Relaxed structures from a DFT study of the reaction Si-C + NH3 → Si-NH2 + H-C of one molecule with one Si-C bond in organosilicate glass (SiCOH) with CH2 as a quarter of its bridges (modelled as Si32C16O48H32)

They can include metastable forms, forms that only their symmetry keeps from distorting, and reference structures, such as a clean host or a free molecule. Many lattices were held, and may come from another functional. Learned potentials proposed many of the starting structures, and made any amorphous part.

A cell of the film after the reaction (16 C, 35 H, 1 N, 48 O and 32 Si atoms), relaxed in r2SCAN+rVV10:
132
Lattice="11.7516 0.0653 0.281 0.067 12.158 -0.0849 0.2799 -0.0834 11.991" pbc="T T T"
Si 5.688 5.685 0.114
O 7.296 5.96 0.237
C 4.491 11.865 0.178
H 4.918 8.003 0.255
H 4.957 0.665 0.361
O 1.843 0.701 0.542
Si 2.895 6.656 0.639
Si 8.131 7.286 0.675
C 4.677 7.079 0.795
C 5.259 4.048 0.898
O 7.349 10.515 0.919
Si 1.633 2.236 1.034
O 0.224 10.856 1.105
O 1.922 7.822 1.248
H 9.594 1.262 1.308
O 9.546 6.89 1.352
H 6.112 3.692 1.49
O 2.743 5.283 1.538
Si 10.361 11.089 1.456
O 7.193 8.062 1.781
O 0.269 2.35 1.864
O 2.905 2.704 1.931
H 4.873 7.258 1.857
Si 4.258 11.179 1.895
Si 3.762 4.092 1.996
Si 6.777 9.594 2.127
O 2.721 10.738 2.079
C 9.822 0.607 2.16
O 5.188 9.856 2.189
O 9.828 9.921 2.476
Si 1.153 10.862 2.462
H 8.892 0.515 2.737
Si 1.251 7.943 2.725
Si 10.15 6.642 2.85
O 11.695 7.079 2.988
O 4.585 0.101 3.137
O 10.127 5.033 3.103
Si 11.153 1.458 3.173
O 0.811 9.433 3.167
O 4.278 4.325 3.524
C 0.593 0.131 3.62
O 7.479 9.917 3.559
O 2.379 7.485 3.787
Si 9.042 9.435 3.81
H 1.479 0.675 3.976
H 8.15 7.191 4.128
C 9.162 7.611 4.084
H 0.203 11.858 4.439
C 10.396 2.481 4.542
Si 10.028 4.3 4.549
Si 4.487 0.49 4.703
H 9.45 1.97 4.775
O 4.038 2.051 4.813
Si 4.694 3.521 4.868
H 4.92 7.004 4.868
O 6.303 3.387 5.037
O 8.526 4.634 5.062
H 9.623 7.427 5.064
O 9.594 10.236 5.11
H 6.839 0.885 5.272
Si 2.549 7.114 5.349
H 11.018 2.319 5.435
O 3.364 11.776 5.354
O 1.833 5.666 5.524
H 6.413 11.378 5.533
O 11.024 5.091 5.578
C 6.036 0.272 5.693
C 4.336 7.093 5.796
Si 7.41 4.029 6.09
O 4.163 4.324 6.17
Si 0.536 5.097 6.299
H 4.605 8.053 6.255
O 1.751 8.153 6.328
O 0.891 3.562 6.697
Si 10.008 10.057 6.665
H 8.382 1.825 6.794
H 7.153 6.36 6.765
Si 4.804 5.667 6.878
O 10.913 8.725 6.894
Si 3.01 11.996 6.932
O 10.898 11.373 7.03
O 2.207 1.282 7.138
C 6.64 5.433 7.059
H 7.616 9.801 7.139
C 8.355 2.849 7.178
H 9.399 3.181 7.242
Si 0.488 8.047 7.35
Si 5.696 0.657 7.486
H 4.61 2.742 7.523
O 2.106 10.84 7.568
Si 1.077 2.305 7.663
N 5.474 2.312 7.844
C 8.506 9.977 7.757
O 4.405 11.965 7.751
O 11.41 1.6 8.044
C 11.952 6.311 8.016
H 6.868 5.278 8.123
H 7.961 2.799 8.193
O 4.064 5.828 8.33
H 10.948 6.153 8.429
H 8.616 9.088 8.391
O 6.843 0.128 8.491
Si 10.883 0.139 8.452
H 0.914 5.97 8.527
O 0.805 8.947 8.694
H 5.579 2.537 8.83
Si 8.174 11.425 8.882
O 9.394 0.26 9.048
Si 1.391 10.456 8.986
O 1.468 2.85 9.126
O 11.924 11.594 9.46
Si 4.051 5.361 9.881
O 3.785 3.751 9.962
H 3.392 9.952 10.239
O 3.227 1.202 10.285
Si 2.597 2.699 10.259
H 2.604 7.266 10.378
O 7.877 10.924 10.391
O 5.548 5.569 10.506
H 7.87 8.077 10.491
C 2.496 10.548 10.477
H 9.622 8.103 10.738
H 1.792 5.754 10.775
C 2.756 6.279 10.84
C 8.658 8.319 11.217
H 1.983 10.004 11.287
Si 3.093 -0.041 11.37
Si 8.57 10.123 11.611
H 5.434 11.138 11.581
O 1.884 3.056 11.671
O 10.051 10.692 11.959
H 5.388 3.24 12.078

A cell of the film with the gas or its products, at a minimum along the reaction's path (16 C, 35 H, 1 N, 48 O and 32 Si atoms), relaxed in r2SCAN+rVV10:
132
Lattice="12.08 0.0068 0.0927 0.0092 11.5785 -0.2185 0.0942 -0.2168 11.8765" pbc="T T T"
O 8.793 7.189 0.045
O 8.515 0.655 0.146
H 9.149 3.4 0.146
H 6.546 4.38 0.098
O 2.375 2.059 0.365
H 10.587 4.38 0.43
H 1.319 9.538 0.401
C 6.706 5.381 0.519
Si 8.559 5.695 0.719
H 3.892 6.664 0.721
O 11.204 8.022 0.732
Si 3.243 0.847 1.006
Si 1.502 3.3 0.958
O 4.713 1.372 1.383
C 1.468 9.333 1.458
H 2.495 8.97 1.581
Si 8.26 1.038 1.72
Si 11.399 1.474 1.659
O 7.133 2.23 1.696
C 4.03 6.465 1.795
O 1.093 6.553 1.818
Si 0.272 7.977 1.812
O 0.315 2.715 1.892
O 2.415 4.233 1.876
H 6.849 10.677 1.87
Si 5.564 5.405 2.008
O 11.982 0.079 2.253
O 5.18 3.845 2.335
H 4.248 7.434 2.264
O 2.539 0.302 2.362
Si 5.646 2.297 2.366
Si 2.419 5.766 2.378
Si 1.271 10.895 2.394
C 9.783 1.785 2.454
H 9.615 2.868 2.489
C 9.117 5.944 2.491
H 9.578 6.938 2.475
C 7.598 11.189 2.496
H 8.395 10.455 2.68
H 9.924 5.248 2.757
O 6.359 6.027 3.304
H 9.881 1.455 3.499
H 10.699 8.911 3.479
C 11.593 8.277 3.579
Si 7.889 5.919 3.864
O 2.296 5.653 3.998
H 11.279 7.336 4.048
O 1.163 10.58 3.989
C 5.685 1.603 4.078
H 4.762 10.252 4.127
Si 6.743 0.07 4.325
H 4.664 1.406 4.432
H 6.161 9.27 4.501
O 8.092 4.452 4.595
O 2.119 8.212 4.598
Si 0.739 9.126 4.605
H 6.08 2.399 4.725
C 5.687 10.233 4.729
H 7.826 8.222 4.769
Si 2.219 6.699 5.205
C 8.132 7.243 5.153
H 9.221 7.325 5.319
O 7.954 0.35 5.436
Si 8.422 4.135 6.142
O 0.885 6.488 6.112
O 3.52 6.502 6.125
H 0.616 1.749 6.229
C 0.114 9.25 6.334
H 0.875 3.492 6.382
O 10.025 3.986 6.387
H 11.165 9.637 6.42
Si 5.099 10.214 6.474
O 7.728 2.726 6.574
Si 8.386 1.238 6.709
O 4.128 8.95 6.791
O 9.993 1.427 6.857
C 0.48 2.608 6.9
Si 7.478 6.88 6.862
H 0.731 9.961 6.9
O 4.252 0.006 6.974
O 7.774 5.278 7.066
O 5.877 7.017 7.058
Si 0.236 7.585 7.144
Si 4.336 7.395 7.192
Si 10.759 2.83 7.303
O 10.885 6.981 7.637
O 6.287 10.152 7.612
H 8.552 8.89 7.71
O 7.868 0.621 8.099
C 8.308 7.915 8.147
O 2.928 1.819 8.28
O 1.225 7.761 8.41
Si 3.856 0.52 8.473
Si 1.423 2.405 8.476
O 3.77 7.11 8.69
Si 6.821 11.261 8.688
H 7.754 3.343 8.768
Si 9.786 7.086 8.829
O 10.446 3.155 8.87
H 7.589 8.099 8.954
H 10.613 10.384 9.005
O 3.012 10.898 8.956
O 1.639 3.881 9.108
H 9.984 0.446 9.17
H 5.748 1.818 9.325
O 9.254 5.641 9.301
C 5.412 0.781 9.456
O 0.618 1.404 9.477
Si 2.38 7.425 9.479
C 10.394 11.261 9.629
N 8.034 3.445 9.744
O 7.652 10.537 9.888
Si 10.021 4.351 9.952
O 11.541 5.138 10.041
O 10.502 7.899 10.055
H 7.969 2.528 10.188
H 7.348 4.058 10.183
Si 0.991 4.812 10.262
O 1.914 6.161 10.38
O 2.628 8.737 10.409
Si 2.495 10.354 10.38
H 5.2 0.648 10.522
Si 11.935 0.378 10.557
O 0.941 10.765 10.602
Si 9.012 10.813 10.783
O 1.036 3.975 11.637
H 6.45 5.89 11.648
Si 10.051 8.045 11.605
O 3.412 11.013 11.561
O 9.41 9.539 11.73
C 9.715 4.144 11.786
O 11.495 1.152 11.914

A cell of the film with the gas or its products, at a minimum along the reaction's path (16 C, 35 H, 1 N, 48 O and 32 Si atoms), relaxed in r2SCAN+rVV10:
132
Lattice="12.08 0.0068 0.0927 0.0092 11.5785 -0.2185 0.0942 -0.2168 11.8765" pbc="T T T"
O 8.857 7.142 0.021
O 11.449 1.362 0.081
O 8.578 0.616 0.211
O 2.431 2.039 0.406
H 10.289 3.921 0.354
H 1.302 9.557 0.414
C 6.672 5.46 0.46
Si 8.529 5.645 0.651
O 11.253 7.987 0.73
H 3.905 6.685 0.757
Si 3.3 0.822 1.038
Si 1.562 3.273 1.007
O 4.773 1.332 1.41
H 2.529 8.959 1.528
C 1.497 9.32 1.458
Si 11.445 1.457 1.703
O 7.192 2.222 1.734
Si 8.314 1.027 1.768
O 1.129 6.532 1.846
C 4.056 6.46 1.824
Si 0.31 7.958 1.823
O 0.366 2.699 1.931
O 2.465 4.215 1.918
H 6.912 10.666 1.933
Si 5.589 5.389 1.978
O 12.029 0.061 2.289
O 5.216 3.828 2.298
H 4.284 7.417 2.313
O 2.59 0.277 2.392
Si 5.697 2.286 2.376
Si 2.459 5.75 2.41
C 9.148 5.808 2.42
H 9.703 6.754 2.411
Si 1.321 10.871 2.418
C 9.835 1.783 2.495
H 9.663 2.866 2.502
C 7.653 11.189 2.559
H 9.892 5.038 2.665
H 8.453 10.463 2.76
O 6.409 5.989 3.272
H 9.931 1.483 3.548
H 10.741 8.905 3.492
C 11.63 8.264 3.593
Si 7.94 5.867 3.822
O 2.344 5.617 4.029
O 1.214 10.552 4.011
C 5.719 1.615 4.1
H 11.307 7.322 4.054
H 4.825 10.24 4.173
Si 6.786 0.09 4.375
H 4.695 1.413 4.445
O 8.125 4.43 4.611
O 2.163 8.177 4.596
Si 0.788 9.097 4.622
H 6.238 9.291 4.58
H 6.104 2.419 4.742
H 7.93 8.205 4.654
C 5.742 10.248 4.786
C 8.209 7.232 5.073
Si 2.273 6.675 5.224
H 9.298 7.291 5.248
O 7.988 0.383 5.489
O 0.947 6.458 6.14
O 3.577 6.504 6.146
Si 8.43 4.145 6.171
H 0.604 1.788 6.29
H 0.87 3.529 6.445
O 10.036 4.007 6.423
C 0.214 9.226 6.371
H 11.279 9.648 6.502
Si 5.134 10.239 6.524
O 7.727 2.751 6.612
Si 8.382 1.269 6.778
Si 7.536 6.927 6.789
O 4.13 8.984 6.804
O 9.993 1.459 6.946
H 0.879 9.918 6.907
O 4.306 0.042 7.018
C 0.481 2.644 6.968
O 7.799 5.332 7.049
O 5.941 7.109 6.985
Si 4.394 7.432 7.182
Si 0.31 7.558 7.174
Si 10.754 2.863 7.356
O 10.942 6.976 7.639
H 8.642 8.921 7.672
O 6.296 10.147 7.684
O 7.871 0.618 8.147
H 5.599 3.845 8.074
C 8.366 7.946 8.092
O 2.957 1.83 8.309
Si 3.906 0.542 8.524
Si 1.459 2.414 8.518
O 1.282 7.675 8.462
O 3.865 7.129 8.694
Si 9.817 7.109 8.803
Si 6.837 11.268 8.756
O 10.411 3.229 8.924
H 7.629 8.146 8.879
H 10.643 10.413 9.015
O 3.031 10.917 8.972
O 1.708 3.897 9.142
N 5.649 4.116 9.057
H 6.35 4.856 9.091
H 9.994 0.468 9.233
H 4.751 4.547 9.278
O 9.332 5.633 9.28
C 5.434 0.769 9.543
O 0.641 1.438 9.53
H 5.774 1.817 9.497
Si 2.481 7.421 9.503
C 10.424 11.27 9.665
O 7.691 10.523 9.933
Si 10.245 4.482 9.967
O 10.532 7.896 10.045
O 11.695 5.228 10.135
Si 1.147 4.824 10.334
O 2.092 6.148 10.442
O 2.683 8.744 10.416
Si 2.532 10.36 10.396
Si 11.966 0.381 10.592
H 5.197 0.567 10.593
O 0.975 10.764 10.616
Si 9.05 10.798 10.822
H 8.858 3.192 11.518
C 9.542 4.046 11.612
Si 10.096 8.02 11.607
O 3.446 10.993 11.588
O 1.107 3.955 11.678
H 6.539 4.368 11.711
H 6.465 6.12 11.745
O 9.455 9.507 11.749

A cell of the film with the gas or its products, at a minimum along the reaction's path (16 C, 35 H, 1 N, 48 O and 32 Si atoms), relaxed in r2SCAN+rVV10:
132
Lattice="12.08 0.0068 0.0927 0.0092 11.5785 -0.2185 0.0942 -0.2168 11.8765" pbc="T T T"
O 8.912 7.115 -0.027
H 6.5 4.935 0.053
H 6.233 6.656 0.27
O 2.478 1.992 0.445
H 1.96 9.147 0.448
H 9.698 4.115 0.687
O 11.245 8.175 0.674
C 6.6 5.751 0.78
Si 3.422 0.764 0.888
Si 1.611 3.272 0.922
H 3.712 6.505 0.853
O 4.917 1.301 1.118
Si 8.367 6.176 1.213
Si 11.471 1.384 1.349
Si 8.302 0.902 1.504
O 0.187 2.772 1.496
C 9.548 4.79 1.53
C 1.678 9.175 1.497
H 6.712 10.641 1.533
O 7.294 2.202 1.603
O 0.272 0.098 1.733
O 0.936 6.472 1.748
H 10.528 5.206 1.798
Si 0.289 7.989 1.759
C 3.832 6.348 1.938
H 2.536 8.761 2.045
O 2.245 4.111 2.13
Si 5.764 2.231 2.181
O 5.204 3.751 2.177
Si 5.411 5.373 2.175
Si 1.49 10.855 2.196
C 7.499 11.055 2.183
O 2.866 0.132 2.275
C 9.909 1.356 2.313
H 8.242 10.257 2.32
H 9.189 4.221 2.389
H 4.043 7.339 2.362
Si 2.191 5.691 2.475
H 7.67 8.088 2.558
C 8.294 7.201 2.743
H 9.782 2.344 2.771
H 9.291 7.551 3.022
H 10.075 0.657 3.145
H 10.758 9.066 3.37
C 11.62 8.397 3.516
O 6.013 5.866 3.63
O 1.21 10.694 3.792
Si 6.712 11.493 3.832
C 5.681 1.475 3.86
H 4.64 10.233 3.947
H 11.257 7.499 4.035
H 4.633 1.26 4.106
O 1.884 5.734 4.068
Si 7.512 6.298 4.138
H 5.997 9.14 4.132
O 8.316 4.9 4.496
Si 0.768 9.294 4.501
C 5.605 10.108 4.466
H 6.026 2.224 4.582
O 2.112 8.325 4.623
O 7.958 0.147 5.121
Si 2.046 6.809 5.241
H 7.059 8.277 5.568
C 7.604 7.34 5.657
H 8.668 7.629 5.697
O 7.882 2.643 5.896
Si 8.557 4.123 5.895
H 0.833 1.559 5.966
H 1.033 3.308 6.05
O 3.39 6.415 6.029
O 10.161 3.892 6.089
O 0.738 6.796 6.21
C 0.16 9.627 6.197
Si 8.449 1.165 6.273
Si 5.177 10.043 6.264
H 11.272 10.147 6.269
O 10.076 1.282 6.378
C 0.615 2.442 6.582
O 4.207 11.322 6.577
O 4.454 8.664 6.711
H 0.885 10.278 6.703
Si 10.875 2.639 6.875
O 7.837 4.96 7.075
Si 0.07 8.019 7.081
Si 7.239 6.477 7.238
Si 4.244 7.138 7.195
O 6.461 10.159 7.279
O 5.625 6.363 7.442
O 10.595 7.652 7.438
O 7.927 0.713 7.734
O 2.974 1.707 8.073
Si 1.465 2.304 8.229
Si 3.881 0.38 8.269
Si 6.93 11.309 8.34
O 0.946 8.137 8.435
O 10.568 2.864 8.462
O 3.393 7.051 8.56
O 10.053 5.438 8.71
Si 9.831 7.029 8.737
C 8.021 7.309 8.688
H 7.752 8.371 8.668
H 10.057 0.274 8.833
H 10.665 10.212 8.816
O 3.043 10.792 8.825
O 1.562 3.794 8.893
H 5.735 1.786 9.02
C 5.473 0.728 9.155
O 0.673 1.292 9.225
Si 2.075 7.48 9.378
C 10.45 11.143 9.359
Si 10.228 4.055 9.511
O 7.734 10.562 9.548
H 7.609 6.885 9.614
O 10.613 7.69 10.005
O 1.464 6.175 10.11
H 5.332 0.575 10.232
Si 1.032 4.608 10.197
Si 11.957 0.293 10.305
N 8.818 3.576 10.295
Si 2.504 10.304 10.263
O 2.559 8.678 10.376
O 11.526 4.353 10.458
O 0.963 10.736 10.475
Si 9.045 10.78 10.516
H 8.698 2.622 10.62
H 8.274 4.219 10.854
O 3.462 10.976 11.398
O 1.704 4.037 11.533
Si 10.111 8.017 11.504
O 9.399 9.484 11.454
O 11.428 1.093 11.611
O 8.617 0.381 11.779

A cell of the film after the reaction (16 C, 35 H, 1 N, 48 O and 32 Si atoms), relaxed in r2SCAN+rVV10:
132
Lattice="12.08 0.0068 0.0927 0.0092 11.5785 -0.2185 0.0942 -0.2168 11.8765" pbc="T T T"
O 8.74 7.236 -0.001
H 6.454 4.942 0.086
H 6.123 6.653 0.308
H 1.398 9.346 0.316
O 2.419 1.965 0.497
H 10.271 4.825 0.635
C 6.511 5.758 0.818
O 11.122 8.085 0.775
Si 3.405 0.755 0.895
Si 1.574 3.267 0.946
H 3.659 6.537 0.966
O 4.885 1.327 1.126
Si 8.282 6.202 1.192
Si 11.446 1.39 1.39
H 8.987 3.849 1.377
C 9.499 4.814 1.408
C 1.519 9.206 1.387
Si 8.275 0.893 1.504
O 0.125 2.807 1.491
H 2.512 8.765 1.535
H 6.705 10.613 1.521
O 7.26 2.188 1.616
O 0.894 6.47 1.834
Si 0.215 7.97 1.819
O 0.261 0.149 1.851
C 3.777 6.346 2.045
Si 5.737 2.224 2.212
O 2.204 4.1 2.158
Si 5.365 5.372 2.237
Si 1.481 10.837 2.216
C 7.491 11.031 2.171
O 2.882 0.063 2.263
C 9.868 1.374 2.327
O 5.179 3.744 2.254
H 8.243 10.24 2.298
H 9.998 4.883 2.381
H 3.977 7.324 2.506
Si 2.14 5.668 2.552
H 7.668 8.091 2.613
H 9.727 2.368 2.768
C 8.272 7.183 2.759
H 9.288 7.5 3.013
H 10.025 0.689 3.172
H 10.758 9.099 3.466
C 11.606 8.409 3.594
O 5.991 5.869 3.682
O 1.292 10.649 3.817
Si 6.713 11.451 3.827
C 5.664 1.425 3.873
H 4.665 10.149 3.94
H 4.617 1.189 4.11
O 1.818 5.661 4.147
H 11.233 7.524 4.127
H 6.045 9.088 4.148
Si 7.508 6.274 4.151
O 8.299 4.858 4.476
Si 0.816 9.269 4.535
C 5.63 10.052 4.466
H 5.991 2.166 4.613
O 2.125 8.252 4.621
O 7.967 0.104 5.109
Si 2.026 6.761 5.293
H 7.135 8.244 5.621
C 7.653 7.288 5.686
H 8.725 7.546 5.716
O 7.888 2.596 5.879
Si 8.567 4.073 5.861
H 0.851 1.522 5.985
O 10.175 3.838 6.014
H 1.048 3.27 6.058
O 3.376 6.358 6.07
C 0.289 9.663 6.243
Si 8.458 1.121 6.26
O 0.731 6.819 6.28
Si 5.194 9.993 6.261
H 11.443 10.255 6.342
O 10.085 1.243 6.377
C 0.624 2.409 6.593
O 4.219 11.272 6.568
O 4.476 8.608 6.696
H 1.084 10.261 6.709
Si 10.88 2.612 6.848
O 7.875 4.889 7.085
Si 0.113 8.077 7.141
Si 4.268 7.089 7.203
Si 7.273 6.415 7.253
O 6.471 10.111 7.284
O 5.652 6.31 7.437
O 10.615 7.823 7.504
O 7.925 0.681 7.721
O 2.976 1.661 8.07
Si 1.478 2.282 8.242
Si 3.889 0.335 8.258
Si 6.942 11.269 8.335
O 10.535 2.891 8.421
O 10.258 5.476 8.52
O 0.981 8.142 8.502
O 3.437 7.035 8.583
Si 9.884 7.035 8.733
C 8.058 7.204 8.721
H 7.741 8.253 8.771
H 10.637 10.263 8.775
O 3.058 10.745 8.814
H 10.074 0.346 8.853
O 1.594 3.779 8.894
H 5.737 1.748 8.995
C 5.481 0.69 9.143
O 0.681 1.313 9.273
Si 10.284 4.143 9.431
Si 2.126 7.465 9.412
C 10.454 11.18 9.35
O 7.753 10.539 9.546
H 7.705 6.712 9.639
H 8.02 3.805 9.726
O 1.509 6.153 10.127
O 10.605 7.599 10.082
H 5.337 0.551 10.221
Si 1.062 4.593 10.197
Si 11.969 0.28 10.324
N 8.842 3.956 10.307
Si 2.527 10.28 10.264
O 11.545 4.348 10.436
O 2.615 8.659 10.412
O 0.979 10.708 10.457
Si 9.06 10.804 10.511
H 8.826 3.301 11.083
O 9.463 9.524 11.443
O 3.473 10.996 11.378
O 1.701 4.016 11.544
Si 10.05 8.01 11.544
O 11.438 1.031 11.656
O 8.599 0.387 11.78

A cell of the film with the gas or its products, at a minimum along the reaction's path (16 C, 35 H, 1 N, 48 O and 32 Si atoms), relaxed in r2SCAN+rVV10:
132
Lattice="11.8382 0.1619 0.2626 0.1612 11.999 0.07 0.2624 0.0721 12.0268" pbc="T T T"
H 1.62 6.826 0.111
C 9.333 9.197 0.311
N 0.812 7.388 0.389
O 8.166 4.094 0.502
O 4.794 1.489 0.819
H 1.213 8.248 0.765
H 9.733 10.105 0.784
H 1.288 0.998 0.904
O 8.33 6.652 0.968
O 2.331 9.893 1.042
H 7.399 11.536 1.077
H 4.115 3.911 1.382
Si 8.474 8.148 1.614
Si 5.84 9.72 1.584
Si 8.07 5.212 1.679
H 7.29 2.502 1.756
C 6.65 11.361 1.858
O 6.967 8.632 2.006
Si 5.583 0.93 2.147
H 1.099 4.97 2.13
O 6.604 5.138 2.36
C 4.076 4.112 2.459
H 10.304 4.895 2.514
O 4.536 9.56 2.533
Si 2.923 9.74 2.545
C 6.678 2.31 2.645
H 3.925 5.201 2.559
H 2.412 7.438 2.561
H 0.246 3.546 2.75
H 7.229 11.18 2.78
O 2.298 1.775 2.897
H 10.51 8.307 2.925
C 1.021 4.284 2.984
C 9.331 5.011 3.014
Si 5.813 3.898 3.132
H 1.035 8.363 3.122
C 9.468 8.081 3.195
C 2.124 8.259 3.234
Si 2.608 3.355 3.272
O 2.513 11.115 3.29
O 4.562 0.602 3.393
H 7.362 2.007 3.443
H 9.167 4.091 3.593
Si 2.968 0.522 3.718
H 9.135 8.892 3.857
Si 9.598 6.477 4.148
Si 0.587 5.217 4.508
O 11.149 6.374 4.665
O 2.993 3.363 4.869
O 1.87 6.108 4.938
Si 2.407 7.63 4.922
C 6.02 4.154 4.981
H 6.994 4.668 5.046
H 6.84 0.807 5.145
H 5.276 4.895 5.315
O 3.986 7.597 5.302
C 2.597 0.668 5.501
O 8.637 6.44 5.486
H 1.514 0.524 5.612
H 8.212 1.814 5.624
O 0.301 4.137 5.696
H 8.911 10.732 5.896
C 7.248 1.412 5.968
O 1.631 8.544 6.005
Si 3.092 2.316 6.115
H 3.242 11.854 6.115
O 6.416 7.599 6.22
Si 6.103 2.836 6.301
Si 4.898 8.005 6.562
O 4.611 2.28 6.662
Si 7.836 7.042 6.76
O 4.759 9.587 6.856
C 9.076 11.033 6.942
H 9.968 11.682 6.917
Si 0.919 4.005 7.179
Si 7.544 0.208 7.346
O 2.103 2.907 7.263
Si 0.837 8.94 7.341
O 11.094 9.075 7.298
O 8.632 8.264 7.44
O 6.688 3.492 7.677
O 1.524 5.434 7.663
O 1.259 10.462 7.728
O 6.277 11.485 7.699
Si 9.614 9.492 7.818
O 7.563 5.941 7.919
O 4.379 7.254 7.894
Si 5.021 10.59 8.106
O 11.557 3.739 8.435
O 3.674 11.446 8.356
O 1.189 7.888 8.535
Si 6.794 4.729 8.683
O 7.989 0.925 8.75
Si 2.143 11.197 8.883
Si 1.447 6.344 9.004
O 1.405 0.672 9.198
O 5.295 5.162 9.152
Si 4.437 6.516 9.327
O 9.717 9.662 9.441
H 3.79 2.381 9.49
O 5.323 9.79 9.466
O 2.897 6.247 9.773
Si 11.516 4.05 10.032
O 7.586 4.291 10.014
H 10.992 6.399 10.033
Si 7.556 0.739 10.295
C 11.901 5.841 10.309
H 2.677 9.22 10.251
O 7.51 8.748 10.45
C 2.064 10.12 10.363
O 5.953 0.78 10.453
Si 1.706 1.627 10.52
C 3.474 2.22 10.53
O 0.762 2.948 10.51
O 5.171 7.418 10.458
H 1.021 9.791 10.458
O 10.062 3.66 10.57
Si 5.905 8.852 10.634
Si 8.759 9.754 10.757
O 8.25 11.301 10.908
H 3.503 3.203 11.018
Si 8.549 3.53 11.059
O 8.183 1.949 11.172
Si 4.632 1.055 11.357
H 12.038 5.99 11.384
H 0.653 7.743 11.532
O 4.066 11.619 11.643
Si 2.553 11.048 11.857
C 1.323 0.547 11.993
H 10.473 8.653 12.09
O 5.62 9.443 12.097
H 12.091 0.462 12.249

A cell of the film with the gas or its products, at a minimum along the reaction's path (16 C, 35 H, 1 N, 48 O and 32 Si atoms), relaxed in r2SCAN+rVV10:
132
Lattice="11.8382 0.1619 0.2626 0.1612 11.999 0.07 0.2624 0.0721 12.0268" pbc="T T T"
O 8.451 4.129 0.585
H 1.446 0.916 0.846
O 4.927 1.419 0.805
O 2.474 9.77 0.855
H 10.442 9.82 1.026
Si 8.721 8.205 1.065
H 7.716 11.549 1.204
H 4.298 3.925 1.342
O 8.876 6.618 1.416
Si 6.108 9.737 1.365
O 7.222 8.572 1.606
H 7.438 2.525 1.74
N 9.877 9.308 1.692
Si 8.346 5.155 1.874
C 6.867 11.347 1.871
Si 5.758 0.909 2.127
H 1.263 5.015 2.149
O 4.761 9.471 2.234
Si 3.146 9.683 2.329
C 4.248 4.143 2.417
O 6.803 5.153 2.38
H 4.098 5.233 2.499
H 2.655 7.39 2.481
H 9.765 9.833 2.548
C 6.821 2.32 2.622
H 0.42 3.579 2.737
O 2.498 1.798 2.768
H 7.319 11.108 2.85
C 1.19 4.316 2.991
H 10.376 4.438 3.026
H 1.283 8.35 2.998
O 2.776 11.099 3.038
Si 5.966 3.915 3.127
C 2.37 8.235 3.128
Si 2.781 3.367 3.218
O 4.744 0.595 3.38
H 7.513 2.012 3.412
C 9.367 4.706 3.357
H 9.794 8.143 3.409
Si 3.128 0.509 3.573
H 8.053 7.889 3.779
H 8.958 3.818 3.853
C 9.076 7.798 4.146
Si 0.753 5.205 4.55
Si 9.602 6.103 4.6
O 3.147 3.336 4.818
O 11.223 6.238 4.792
O 1.978 6.187 4.944
Si 2.615 7.672 4.851
C 6.088 4.177 4.992
H 9.194 8.444 5.019
H 7.181 1.032 5.133
H 7.012 4.76 5.108
O 4.195 7.559 5.249
C 2.632 0.655 5.326
H 5.274 4.864 5.274
H 1.533 0.641 5.352
O 0.548 4.102 5.727
H 8.215 10.457 5.776
H 8.436 1.989 5.93
O 1.87 8.672 5.894
Si 3.22 2.247 6.032
O 8.808 5.816 6.029
H 3.128 11.786 5.96
C 7.439 1.545 6.07
H 9.626 11.44 6.096
O 6.654 7.427 6.238
Si 6.194 2.887 6.343
Si 5.135 7.931 6.507
O 4.742 2.174 6.571
C 8.83 10.864 6.594
O 5.048 9.534 6.738
O 11.178 9.162 6.887
Si 7.975 6.832 6.995
Si 0.88 8.997 7.128
O 2.295 2.835 7.238
Si 1.154 3.978 7.213
Si 7.575 0.185 7.321
O 8.894 8.074 7.442
Si 9.695 9.485 7.482
O 1.176 10.514 7.629
O 1.801 5.387 7.709
O 6.246 11.604 7.705
O 6.622 3.595 7.764
O 4.584 7.195 7.832
Si 4.995 10.637 7.933
O 3.598 11.446 7.999
O 7.524 6.021 8.321
O 1.126 7.882 8.298
O 11.774 3.769 8.468
O 8.152 0.766 8.747
Si 2.144 11.228 8.732
Si 6.754 4.712 8.906
Si 1.563 6.436 8.932
O 9.884 9.942 9.034
O 1.489 0.71 9.135
Si 4.55 6.617 9.339
H 3.949 2.242 9.402
O 5.259 5.161 9.384
O 4.98 9.897 9.363
O 7.414 9.264 9.648
O 2.982 6.563 9.751
Si 11.691 4.099 10.06
H 11.156 6.437 10.106
H 2.68 9.205 10.051
O 7.569 4.18 10.195
C 2.124 10.132 10.204
Si 7.811 0.683 10.332
C 12.094 5.904 10.319
Si 5.956 9.084 10.336
Si 8.834 9.793 10.263
H 1.067 9.852 10.338
O 5.4 7.561 10.354
O 6.206 0.696 10.539
Si 1.844 1.613 10.483
C 3.651 2.15 10.457
O 0.9 2.949 10.548
O 10.178 3.79 10.513
H 9.053 7.527 10.752
H 3.731 3.161 10.878
O 8.615 11.27 10.947
Si 8.722 3.534 11.133
H 0.497 5.947 11.107
O 8.458 1.92 11.177
Si 4.805 0.989 11.329
C 9.397 8.41 11.309
H 10.496 8.362 11.301
O 4.187 11.576 11.558
Si 2.672 10.985 11.726
O 6.013 9.666 11.818
H 0.385 0.272 11.919
C 1.462 0.492 11.926
